Relaxed structures from a DFT study of Me-amd adsorbed on Cu(111)

They can include metastable forms and reference structures, such as a clean host or a free molecule. Learned potentials proposed many of the starting structures, and made any amorphous part.

A slab (C4Cu64H9N2), relaxed in rev-vdW-DF2 with the first 32 atoms held:
79
Lattice="10.2041 0 0 -5.102 8.837 0 0 0 25" pbc="T T F"
Cu 1.276 0.736 6
Cu 3.826 0.736 6
Cu 6.378 0.736 6
Cu 8.929 0.736 6
Cu 0 2.946 6
Cu 2.551 2.946 6
Cu 5.102 2.946 6
Cu 7.653 2.946 6
Cu -1.276 5.155 6
Cu 1.275 5.155 6
Cu 3.826 5.155 6
Cu 6.378 5.155 6
Cu -2.551 7.364 6
Cu 0 7.364 6
Cu 2.551 7.364 6
Cu 5.102 7.364 6
Cu 0 0 8.083
Cu 2.551 0 8.083
Cu 5.102 0 8.083
Cu 7.653 0 8.083
Cu -1.276 2.209 8.083
Cu 1.275 2.209 8.083
Cu 3.826 2.209 8.083
Cu 6.378 2.209 8.083
Cu -2.551 4.418 8.083
Cu 0 4.418 8.083
Cu 2.551 4.418 8.083
Cu 5.102 4.418 8.083
Cu -3.827 6.628 8.083
Cu -1.276 6.628 8.083
Cu 1.276 6.628 8.083
Cu 3.826 6.628 8.083
Cu -0.04 1.504 10.125
Cu -1.316 3.706 10.143
Cu 1.228 3.702 10.125
Cu 3.805 3.686 10.133
Cu 6.348 3.696 10.149
Cu -2.578 5.91 10.148
Cu 2.52 5.891 10.121
Cu 5.077 5.907 10.145
Cu -3.84 8.118 10.132
Cu 3.811 8.128 10.121
Cu 2.54 1.48 10.156
Cu 5.069 1.468 10.205
Cu 7.584 1.475 10.191
Cu -0.035 5.95 10.19
Cu -1.287 8.132 10.205
Cu 1.239 8.123 10.17
Cu 2.602 7.334 12.098
Cu 1.185 0.758 12.151
Cu 8.9 0.76 12.187
Cu -0.053 2.977 12.197
Cu 2.487 3.015 12.151
Cu 5.074 2.984 12.199
Cu 7.613 2.964 12.219
Cu -1.311 5.182 12.219
Cu 1.242 5.169 12.189
Cu 3.813 5.155 12.197
Cu 6.353 5.17 12.22
Cu -2.596 7.371 12.198
Cu 5.096 7.377 12.196
Cu 3.715 0.802 12.302
Cu 0.006 7.382 12.348
Cu 6.361 0.727 12.352
N 0.674 8.454 14.095
H 2.548 7.468 14.154
N 3.771 0.764 14.269
H 1.993 1.856 14.397
C 4.783 0.162 14.856
C 1.768 7.827 14.85
C 2.711 1.367 15.072
H 1.435 6.945 15.424
H 2.27 8.537 15.53
H 2.149 0.617 15.655
H 3.096 2.143 15.756
C 4.875 0.059 16.358
H 5.75 0.615 16.728
H -0.095 7.849 16.665
H 3.985 0.452 16.855

A slab (C4Cu64H9N2), relaxed in rev-vdW-DF2 with the first 32 atoms held:
79
Lattice="10.2041 0 0 -5.102 8.837 0 0 0 25" pbc="T T F"
Cu 1.276 0.736 6
Cu 3.826 0.736 6
Cu 6.378 0.736 6
Cu 8.929 0.736 6
Cu 0 2.946 6
Cu 2.551 2.946 6
Cu 5.102 2.946 6
Cu 7.653 2.946 6
Cu -1.276 5.155 6
Cu 1.275 5.155 6
Cu 3.826 5.155 6
Cu 6.378 5.155 6
Cu -2.551 7.364 6
Cu 0 7.364 6
Cu 2.551 7.364 6
Cu 5.102 7.364 6
Cu 0 0 8.083
Cu 2.551 0 8.083
Cu 5.102 0 8.083
Cu 7.653 0 8.083
Cu -1.276 2.209 8.083
Cu 1.275 2.209 8.083
Cu 3.826 2.209 8.083
Cu 6.378 2.209 8.083
Cu -2.551 4.418 8.083
Cu 0 4.418 8.083
Cu 2.551 4.418 8.083
Cu 5.102 4.418 8.083
Cu -3.827 6.628 8.083
Cu -1.276 6.628 8.083
Cu 1.276 6.628 8.083
Cu 3.826 6.628 8.083
Cu 2.521 1.49 10.137
Cu 5.073 1.489 10.144
Cu 7.625 1.496 10.145
Cu 3.797 3.701 10.14
Cu 6.353 3.695 10.143
Cu 2.516 5.903 10.144
Cu 5.072 5.907 10.137
Cu -3.865 8.111 10.121
Cu -1.303 8.111 10.137
Cu 1.249 8.115 10.141
Cu 3.795 8.119 10.138
Cu -0.038 1.52 10.176
Cu -1.29 3.708 10.212
Cu 1.222 3.689 10.175
Cu -2.558 5.884 10.174
Cu -0.049 5.893 10.177
Cu 1.253 0.727 12.158
Cu 8.873 0.733 12.187
Cu 3.795 0.755 12.202
Cu 6.336 0.75 12.212
Cu 7.581 2.945 12.199
Cu 2.541 2.96 12.181
Cu 5.06 2.961 12.212
Cu 1.272 5.188 12.189
Cu 3.792 5.175 12.209
Cu 6.311 5.166 12.183
Cu -2.601 7.408 12.157
Cu -0.027 7.405 12.187
Cu 2.516 7.383 12.209
Cu 5.06 7.38 12.195
Cu -0.026 2.944 12.352
Cu -1.318 5.188 12.352
N -0.043 3.094 14.31
N -1.243 5.082 14.311
H 0.831 1.193 14.424
H -2.554 6.713 14.412
C -0.583 4.124 14.966
C 0.625 2.05 15.084
C -1.898 6.135 15.083
H 1.597 2.381 15.496
H -1.178 6.851 15.521
H -0.002 1.674 15.912
H -2.537 5.734 15.889
C -0.444 4.197 16.471
H 0.522 3.796 16.797
H -0.525 5.226 16.836
H -1.232 3.603 16.962
